Relaxed structures from a DFT study of the asymmetric 43.2° grain boundary (5 -8 4)/(-10 -2 1) (Σ35) in fluorite AuAl2

They can include metastable forms and reference structures, such as a clean host or a free molecule. Learned potentials proposed many of the starting structures, and made any amorphous part.

A form of the boundary (218 Al and 109 Au atoms), relaxed in r2SCAN:
327
Lattice="13.4435 0 0.005 6.7217 13.7755 -0.013 -3.9817 -0.294 32.1728" pbc="T T T"
Al 13.405 6.854 0.026
Au 4.761 8.557 0.236
Al 9.43 10.217 0.391
Al 16.172 10.181 0.393
Au 7.405 11.836 0.529
Al 12.094 13.428 0.624
Al 18.833 13.46 0.618
Au 3.357 1.292 0.681
Al 1.331 2.916 0.778
Al 8.056 2.946 0.767
Au 6.027 4.591 0.898
Al 4 6.211 1.073
Al 10.766 6.233 1.148
Au 8.773 7.917 1.377
Al 6.751 9.546 1.583
Al 13.459 9.527 1.568
Au 11.454 11.165 1.737
Al 9.436 12.796 1.807
Al 16.142 12.789 1.8
Au 7.421 0.667 1.858
Al 5.393 2.297 1.91
Al 12.091 2.255 1.973
Au 10.084 3.882 2.086
Al 8.102 5.529 2.148
Al 14.724 5.541 2.27
Au 12.742 7.227 2.557
Al 4.075 8.896 2.712
Al 10.768 8.889 2.768
Au 15.495 10.507 2.891
Al 6.739 12.139 3.015
Al 13.511 12.153 2.962
Au 11.423 0.009 3.135
Al 2.673 1.602 3.154
Al 9.407 1.648 3.243
Au 14.104 3.206 3.274
Al 12.103 4.843 3.393
Al 5.332 4.98 3.353
Au 3.289 6.545 3.538
Al 14.74 8.244 3.883
Al 8.181 8.339 3.907
Al 17.529 11.476 4.13
Au 6.106 9.878 4.174
Al 10.828 11.461 4.234
Al 6.731 1.015 4.264
Au 8.763 13.099 4.308
Al 0.028 0.945 4.414
Au 4.692 2.659 4.38
Al 2.669 4.188 4.547
Au 7.459 5.987 4.549
Al 9.421 4.233 4.564
Al 5.358 7.508 4.84
Al 12.121 7.534 5.065
Al 4.118 0.361 5.405
Al 6.722 3.703 5.413
Au 10.185 9.224 5.446
Al 14.934 10.796 5.429
Au 12.925 12.539 5.419
Al 8.118 10.85 5.479
Al 10.777 0.391 5.596
Au 8.611 1.997 5.814
Al 13.431 3.422 5.763
Au 11.434 5.073 5.848
Al 15.979 6.754 5.902
Al 9.452 6.811 6.077
Au 14.111 8.573 6.585
Au 17.139 11.67 6.65
Al 12.156 10.423 6.746
Al 5.593 9.894 6.836
Al 15.167 13.344 6.788
Al 8.45 13.611 6.815
Au 12.781 1.25 6.898
Al 6.62 5.969 6.936
Au 2.069 4.369 7.04
Al 13.512 5.949 6.99
Al 6.138 1.106 7.153
Au 4.497 7.5 7.244
Al 3.545 2.26 7.272
Al 10.618 2.909 7.255
Au 9.373 11.174 7.785
Al 7.585 3.565 7.899
Al 16.399 9.5 7.963
Al 4.373 4.894 8.153
Al 11.143 5.694 8.308
Au 13.243 12.537 8.28
Au 10.623 0.214 8.414
Al 10.125 8.713 8.489
Al 8.557 6.358 8.567
Al 15.568 6.693 8.603
Au 1.463 1.563 8.704
Al 12.709 7.881 8.699
Al 6.209 7.856 8.959
Al 7.333 10.34 9.025
Au 5.455 2.707 9.073
Al 14.018 10.271 9.156
Al 4.726 11.61 9.212
Au 9.528 4.091 9.427
Al 11.282 11.515 9.523
Al 8.765 12.949 9.626
Au 13.497 5.545 9.673
Al 15.397 12.948 9.711
Al -0.668 0.592 9.855
Al 6.028 0.432 10.141
Au 4.162 6.696 10.11
Au 8.242 8.172 10.324
Al 3.372 1.813 10.361
Al 10.102 1.777 10.361
Al 0.721 3.168 10.576
Au 12.113 9.34 10.646
Au 16.174 10.582 10.561
Al 7.459 3.086 10.711
Au 6.695 12.027 10.893
Al 4.788 4.358 10.979
Al 11.544 4.431 10.991
Al 2.074 5.753 11.319
Al 8.81 5.765 11.345
Au 10.693 13.264 11.365
Au 8.08 0.763 11.675
Al 6.171 7.099 11.658
Al 12.816 7.074 11.657
Au 12.158 2.114 11.916
Al 3.416 8.419 11.85
Al 10.144 8.393 11.961
Al 14.212 9.682 12.119
Al 7.42 9.788 12.134
Au 2.721 3.447 12.258
Al 4.716 10.99 12.287
Al 11.421 11.019 12.457
Au 6.778 4.752 12.577
Al 15.52 12.238 12.617
Al 8.681 12.304 12.672
Au 10.819 6.053 12.913
Al 6.076 13.591 12.917
Al 12.76 13.591 12.988
Al 10.127 1.129 13.246
Au 14.848 7.408 13.185
Al 3.359 1.142 13.286
Au 5.426 8.759 13.47
Al 7.421 2.425 13.584
Al 0.697 2.455 13.552
Au 9.415 10.061 13.798
Al 11.485 3.732 13.874
Al 4.744 3.77 13.884
Au 13.496 11.316 14.001
Al 2.055 5.083 14.185
Al 8.782 5.07 14.203
Au 17.515 12.61 14.257
Al 6.082 6.414 14.476
Al 12.833 6.392 14.512
Au 1.339 0.159 14.603
Al 3.417 7.734 14.773
Al 10.104 7.73 14.787
Au 5.384 1.455 14.894
Al 7.423 9.044 15.092
Al 14.147 9.037 15.077
Au 9.46 2.749 15.169
Al 11.473 10.345 15.367
Al 4.729 10.361 15.369
Au 13.486 4.076 15.484
Al 15.5 11.652 15.629
Al 8.76 11.678 15.693
Au 4.07 5.407 15.782
Al 12.828 12.948 15.934
Al 6.05 12.978 15.947
Au 8.098 6.723 16.087
Al 3.368 0.497 16.239
Al 10.146 0.467 16.227
Au 12.126 8.038 16.392
Al 0.695 1.793 16.545
Al 7.435 1.767 16.481
Au 2.709 9.369 16.69
Al 4.722 3.1 16.807
Al 11.466 3.085 16.805
Au 6.735 10.696 17.005
Al 2.048 4.408 17.097
Al 8.773 4.401 17.082
Au 10.811 11.99 17.28
Al 6.091 5.715 17.387
Al 12.779 5.711 17.401
Au 14.856 13.286 17.571
Al 10.114 7.031 17.698
Al 3.362 7.053 17.662
Au -1.319 0.835 17.917
Al 7.414 8.375 17.971
Al 14.141 8.362 17.989
Au 2.699 2.129 18.173
Al 4.71 9.713 18.3
Al 11.451 9.675 18.29
Au 6.78 3.385 18.376
Al 8.774 11.02 18.59
Al 15.498 10.99 18.622
Au 10.769 4.686 18.704
Al 6.068 12.316 18.928
Al 12.837 12.303 18.888
Au 1.347 6.037 18.988
Al 3.435 -0.145 19.185
Al 10.12 -0.146 19.257
Au 5.376 7.393 19.261
Al 7.515 1.141 19.502
Al 0.675 1.207 19.557
Au 9.418 8.693 19.597
Al 4.775 2.426 19.717
Al 11.479 2.456 19.887
Au 13.475 9.998 19.916
Al 8.776 3.657 20.04
Al 1.983 3.764 20.055
Al 6.052 5.052 20.213
Al 12.779 5.026 20.324
Au 4.037 11.331 20.257
Al 10.025 6.346 20.516
Al 3.38 6.371 20.517
Au 8.115 12.682 20.499
Au 5.503 0.182 20.809
Al 7.385 7.68 20.829
Al 14.121 7.692 20.855
Al 4.651 9.014 21.183
Al 11.408 9.087 21.195
Au 9.501 1.418 21.281
Au 4.083 4.105 21.528
Al 8.737 10.359 21.463
Au 0.021 2.863 21.613
Al 15.475 10.278 21.598
Al 12.824 11.633 21.813
Al 6.093 11.668 21.813
Au 7.954 5.274 21.85
Al 10.167 13.013 22.033
Au 12.033 6.749 22.064
Al 16.864 12.853 22.318
Al 0.799 0.497 22.463
Al 7.431 0.496 22.548
Au 2.699 7.9 22.501
Al 4.914 1.93 22.651
Au 6.667 9.354 22.746
Al 11.469 1.835 22.962
Al 2.177 3.174 23.018
Al 8.863 3.105 23.149
Au 10.74 10.738 23.101
Al 9.986 5.59 23.215
Al 3.487 5.564 23.475
Au 14.732 11.882 23.469
Al 0.627 6.752 23.571
Al 7.639 7.087 23.607
Al 6.07 4.732 23.685
Au 5.572 13.231 23.76
Au 2.953 0.908 23.894
Al 5.052 7.751 23.866
Al 11.823 8.552 24.021
Al -0.204 3.945 24.211
Al 8.61 9.88 24.275
Au 6.822 2.271 24.389
Au 11.698 5.946 24.93
Al 5.578 10.536 24.919
Al 12.65 11.185 24.902
Al 10.058 12.34 25.021
Au 14.127 9.076 25.134
Al 2.683 7.496 25.184
Al 9.576 7.477 25.238
Al 10.602 3.551 25.337
Au 3.414 12.195 25.276
Al 7.746 -0.166 25.359
Al 1.028 0.101 25.386
Al 4.04 3.022 25.428
Au -0.944 1.776 25.524
Au 2.084 4.872 25.589
Al 6.744 6.634 26.097
Al 0.216 6.691 26.272
Au 4.761 8.373 26.326
Al 2.765 10.023 26.411
Au 7.584 11.448 26.36
Al 5.418 13.055 26.578
Al 1.261 2.649 26.745
Al 8.077 2.596 26.695
Au 6.011 4.221 26.727
Au 3.27 0.906 26.755
Al 9.474 9.742 26.761
Al 12.078 13.084 26.769
Al 4.075 5.911 27.109
Al 10.837 5.937 27.334
Au 8.736 7.458 27.625
Al 6.775 9.213 27.61
Al 13.527 9.258 27.627
Au 11.504 10.787 27.794
Al 16.168 12.5 27.76
Au 7.432 0.347 27.866
Al 5.368 1.984 27.94
Al 9.465 12.43 27.91
Al -1.333 1.97 28.044
Au 10.089 3.567 28
Al 8.014 5.106 28.267
Al 1.455 5.201 28.29
Au 12.907 6.9 28.636
Al 10.863 8.465 28.821
Al 4.093 8.602 28.781
Au 2.092 10.239 28.9
Al 6.788 11.798 28.931
Al 13.522 11.843 29.02
Au 4.772 13.437 29.039
Al 2.685 1.292 29.212
Al 9.456 1.306 29.159
Au 0.701 2.939 29.283
Al 5.427 4.556 29.405
Al 12.12 4.549 29.462
Au 3.453 6.218 29.617
Al 1.472 7.905 29.904
Al 8.093 7.916 30.026
Au 6.111 9.564 30.087
Al 4.105 11.19 30.201
Al 10.802 11.148 30.264
Au 8.774 12.778 30.316
Al 6.759 0.649 30.367
Al 0.053 0.656 30.374
Au 4.741 2.28 30.437
Al 2.737 3.918 30.606
Al 9.444 3.899 30.591
Au 7.423 5.528 30.797
Al 5.43 7.213 31.026
Al 12.195 7.234 31.101
Au 10.168 8.854 31.276
Al 1.421 10.529 31.391
Al 8.139 10.499 31.407
Al 4.102 0.017 31.55
Au 12.838 12.153 31.493
Al -2.638 -0.015 31.556
Au 8.79 1.61 31.645
Al 6.765 3.228 31.783
Al 0.023 3.264 31.781
Au 11.434 4.888 31.938
Al 2.79 6.591 32.148

A form of the boundary (218 Al and 109 Au atoms), relaxed in r2SCAN:
327
Lattice="13.4435 0 0.0045 6.7217 13.7755 -0.0055 -3.9664 -0.3041 32.1548" pbc="T T T"
Al 13.411 6.865 0.036
Au 4.755 8.542 0.219
Al 9.433 10.214 0.382
Al 16.173 10.171 0.384
Au 7.404 11.83 0.512
Al 12.091 13.434 0.615
Al 18.832 13.453 0.605
Au 3.356 1.304 0.687
Al 8.048 2.947 0.773
Al 14.773 2.931 0.804
Au 6.015 4.594 0.912
Al 3.984 6.222 1.118
Al 10.768 6.233 1.154
Au 8.777 7.91 1.364
Al 6.754 9.535 1.541
Al 13.46 9.517 1.559
Au 11.458 11.162 1.724
Al 9.44 12.798 1.788
Al 16.131 12.785 1.785
Au 7.415 0.669 1.86
Al 5.383 2.301 1.944
Al 12.094 2.263 1.981
Au 10.083 3.881 2.089
Al 8.102 5.525 2.14
Al 14.726 5.558 2.296
Au 12.738 7.237 2.569
Al 4.049 8.866 2.701
Al 10.763 8.895 2.772
Au 15.482 10.496 2.882
Al 6.74 12.14 2.993
Al 13.503 12.151 2.963
Au 11.415 0.008 3.102
Al 2.673 1.63 3.15
Al 9.403 1.65 3.227
Au 14.097 3.229 3.298
Al 12.093 4.859 3.397
Al 5.309 4.977 3.369
Au 3.261 6.544 3.625
Al 14.736 8.234 3.931
Al 8.176 8.328 3.891
Au 6.112 9.853 4.096
Al 17.532 11.469 4.082
Al 10.818 11.47 4.214
Al 6.727 1.027 4.262
Au 8.776 13.121 4.27
Al 0.022 0.952 4.373
Au 4.668 2.671 4.425
Au 7.464 5.968 4.537
Al 2.643 4.206 4.619
Al 9.432 4.228 4.572
Al 5.373 7.488 4.816
Al 12.095 7.575 5.081
Al 4.116 0.353 5.39
Al 6.735 3.687 5.417
Au 10.13 9.261 5.438
Al 14.875 10.782 5.414
Au 12.904 12.555 5.418
Al 8.055 10.907 5.528
Al 10.75 0.356 5.557
Au 8.631 1.977 5.822
Al 13.345 3.444 5.773
Au 11.421 5.14 5.843
Al 15.943 6.739 6.082
Al 9.421 6.835 6.076
Au 14.062 8.58 6.589
Au 17.08 11.577 6.59
Al 5.555 9.776 6.736
Al 12.134 10.438 6.737
Al 15.176 13.313 6.808
Al 8.49 13.553 6.817
Au 12.771 1.232 6.875
Al 6.631 5.937 6.942
Al 13.528 5.99 7.049
Au 1.954 4.308 7.096
Al 6.151 1.109 7.155
Al 3.59 2.321 7.211
Al 10.668 2.914 7.225
Au 4.555 7.427 7.227
Al 6.013 12.429 7.166
Au 9.499 11.106 7.813
Al 7.615 3.555 7.893
Al 16.352 9.344 7.893
Al 4.18 4.976 8.182
Al 11.133 5.758 8.296
Au 13.241 12.549 8.287
Au 10.645 0.122 8.484
Al 8.549 6.359 8.568
Al 10.179 8.665 8.575
Au 1.517 1.592 8.659
Al 12.783 7.851 8.755
Au 5.448 2.777 9.04
Al 6.185 7.947 8.952
Al 7.343 10.385 8.969
Al 14.03 10.259 9.12
Au 9.569 4.084 9.403
Al 4.661 11.51 9.368
Au 13.514 5.491 9.631
Al 11.326 11.528 9.566
Al 8.804 12.955 9.616
Al 15.374 12.919 9.728
Al -0.609 0.612 9.872
Al 6.035 0.485 10.123
Au 4.135 6.751 10.068
Au 8.229 8.166 10.323
Al 3.399 1.821 10.35
Al 10.113 1.768 10.353
Al 0.75 3.17 10.551
Au 12.115 9.339 10.647
Au 16.131 10.535 10.6
Al 7.468 3.094 10.687
Au 6.726 12.025 10.91
Al 4.764 4.406 10.955
Al 11.559 4.43 10.985
Al 2.079 5.759 11.221
Al 8.817 5.756 11.328
Au 10.715 13.281 11.366
Al 12.848 7.045 11.607
Al 6.15 7.118 11.636
Au 8.088 0.772 11.665
Au 12.175 2.119 11.908
Al 3.406 8.397 11.864
Al 10.142 8.396 11.952
Al 14.188 9.672 12.138
Al 7.429 9.783 12.141
Au 2.728 3.452 12.245
Al 4.722 10.987 12.307
Au 6.77 4.771 12.545
Al 11.436 11.026 12.462
Al 15.514 12.244 12.624
Al 8.711 12.306 12.67
Au 10.827 6.059 12.888
Al 6.083 13.595 12.913
Al 12.774 13.601 12.982
Al 10.133 1.137 13.235
Au 14.844 7.389 13.183
Al 3.371 1.155 13.28
Al 0.713 2.458 13.546
Au 5.427 8.76 13.466
Al 7.422 2.44 13.564
Au 9.426 10.063 13.793
Al 11.493 3.74 13.858
Al 4.75 3.777 13.868
Au 13.504 11.324 14.008
Al 2.065 5.081 14.155
Al 8.784 5.08 14.182
Au 17.523 12.62 14.251
Al 6.088 6.419 14.463
Al 12.825 6.389 14.499
Au 1.347 0.157 14.59
Al 3.418 7.731 14.766
Al 10.113 7.729 14.774
Au 5.394 1.463 14.885
Al 7.431 9.044 15.084
Al 14.154 9.039 15.073
Au 9.464 2.764 15.153
Al 4.736 10.367 15.364
Al 11.478 10.352 15.361
Au 13.493 4.08 15.473
Al 15.511 11.661 15.627
Al 8.766 11.68 15.689
Au 4.077 5.41 15.773
Al 6.062 12.975 15.943
Al 12.831 12.957 15.929
Au 8.105 6.727 16.077
Al 3.368 0.515 16.225
Al 10.137 0.497 16.21
Au 12.121 8.061 16.38
Al 0.688 1.81 16.527
Al 7.433 1.791 16.464
Au 2.706 9.392 16.681
Al 4.721 3.12 16.793
Al 11.463 3.105 16.79
Au 6.735 10.708 17
Al 2.045 4.432 17.081
Al 8.768 4.427 17.07
Au 10.805 12.008 17.268
Al 6.086 5.742 17.38
Al 12.781 5.74 17.388
Au 14.851 13.314 17.564
Al 3.374 7.082 17.654
Al 10.111 7.053 17.691
Au -1.324 0.851 17.903
Al 7.415 8.391 17.972
Al 14.134 8.391 17.998
Au 2.695 2.147 18.146
Al 4.706 9.731 18.296
Al 11.449 9.695 18.286
Au 6.773 3.408 18.361
Al 8.776 11.031 18.59
Al 15.486 11.014 18.607
Au 10.772 4.711 18.687
Al 6.066 12.335 18.919
Al 12.828 12.317 18.874
Au 1.355 6.082 18.97
Al 3.425 -0.129 19.172
Al 10.115 -0.124 19.241
Au 5.372 7.412 19.266
Al 0.685 1.227 19.53
Al 7.487 1.165 19.484
Au 9.429 8.701 19.609
Al 4.763 2.445 19.692
Al 11.477 2.485 19.847
Au 13.47 10.02 19.909
Al 8.769 3.688 20.013
Al 2.01 3.799 20.016
Al 6.056 5.075 20.201
Au 4.024 11.352 20.246
Al 12.792 5.074 20.29
Al 3.351 6.426 20.547
Al 10.049 6.353 20.518
Au 8.11 12.699 20.489
Au 5.484 0.191 20.788
Al 7.382 7.715 20.826
Al 14.12 7.713 20.932
Au 9.473 1.446 21.244
Al 4.64 9.042 21.169
Al 11.435 9.065 21.199
Au 4.084 4.133 21.507
Al 8.731 10.377 21.467
Au 0.068 2.937 21.554
Al 15.449 10.301 21.603
Au 7.97 5.305 21.831
Al 6.086 11.703 21.801
Al 12.8 11.65 21.803
Al 10.164 12.986 22.031
Au 12.063 6.721 22.086
Al 16.808 12.859 22.281
Al 0.825 0.552 22.426
Al 7.395 0.517 22.538
Au 2.685 7.981 22.522
Al 4.873 1.944 22.588
Al 11.538 1.961 22.786
Au 6.629 9.387 22.751
Al 2.169 3.212 23.034
Au 10.751 10.695 23.114
Al 8.855 3.087 23.185
Al 10.014 5.525 23.201
Al 3.415 5.62 23.399
Au 14.682 11.88 23.495
Al 6.02 4.806 23.579
Al 7.649 7.112 23.585
Au 5.554 13.349 23.67
Au 2.958 0.923 23.867
Al 5.066 7.714 23.858
Al 12.018 8.495 23.972
Au 6.7 2.366 24.34
Al -0.153 4.127 24.261
Al 8.584 9.916 24.261
Au 11.644 6.045 24.927
Al 5.531 10.557 24.929
Al 12.609 11.15 24.943
Al 10.186 1.042 24.988
Al 10.048 12.362 24.999
Al 2.671 7.481 25.105
Au 14.245 9.163 25.058
Al 9.568 7.534 25.212
Al 7.709 -0.081 25.337
Al 1.023 0.158 25.346
Au 3.427 12.24 25.278
Al 4.065 3.034 25.417
Al 10.644 3.696 25.418
Au -0.881 1.895 25.564
Au 2.136 4.892 25.565
Al 6.778 6.636 26.078
Al 0.256 6.733 26.072
Au 4.778 8.332 26.311
Au 7.568 11.495 26.332
Al 2.854 10.028 26.381
Al 8.143 2.565 26.626
Al 5.449 13.115 26.596
Au 3.294 0.916 26.736
Al 1.323 2.689 26.74
Au 6.069 4.211 26.716
Al 9.464 9.784 26.737
Al 12.082 13.118 26.764
Al 4.104 5.896 27.073
Al 10.826 5.984 27.338
Al 13.555 9.265 27.535
Au 8.735 7.503 27.617
Al 6.767 9.244 27.582
Au 11.531 10.8 27.729
Al 16.177 12.519 27.781
Au 7.423 0.35 27.884
Al 5.381 2.001 27.939
Al 9.472 12.444 27.892
Al -1.333 2.002 28.071
Au 10.087 3.619 28.057
Al 1.463 5.237 28.223
Al 8.023 5.143 28.263
Au 12.937 6.927 28.529
Al 10.89 8.495 28.785
Al 4.106 8.612 28.757
Au 2.102 10.243 28.856
Al 6.796 11.821 28.927
Al 13.526 11.841 29.004
Au 4.784 13.463 29.051
Al 2.696 1.32 29.191
Al 9.459 1.331 29.161
Au 0.717 2.976 29.272
Al 5.436 4.576 29.382
Al 12.15 4.605 29.453
Au 3.461 6.234 29.585
Al 1.473 7.913 29.858
Al 8.097 7.947 30.014
Au 6.116 9.59 30.064
Al 4.105 11.209 30.173
Al 10.816 11.17 30.21
Au 8.784 12.803 30.294
Al 0.068 0.686 30.368
Al 6.759 0.673 30.366
Au 4.74 2.309 30.43
Al 9.445 3.937 30.613
Al 2.738 3.955 30.595
Au 7.422 5.561 30.79
Al 5.431 7.238 31
Al 12.215 7.249 31.036
Au 10.183 8.878 31.241
Al 1.425 10.54 31.35
Al 8.15 10.525 31.381
Al -2.633 0.018 31.549
Al 4.107 0.038 31.538
Au 12.843 12.168 31.467
Au 8.795 1.641 31.641
Al 0.026 3.301 31.769
Al 6.766 3.257 31.772
Au 11.444 4.929 31.935
Al 2.788 6.606 32.117
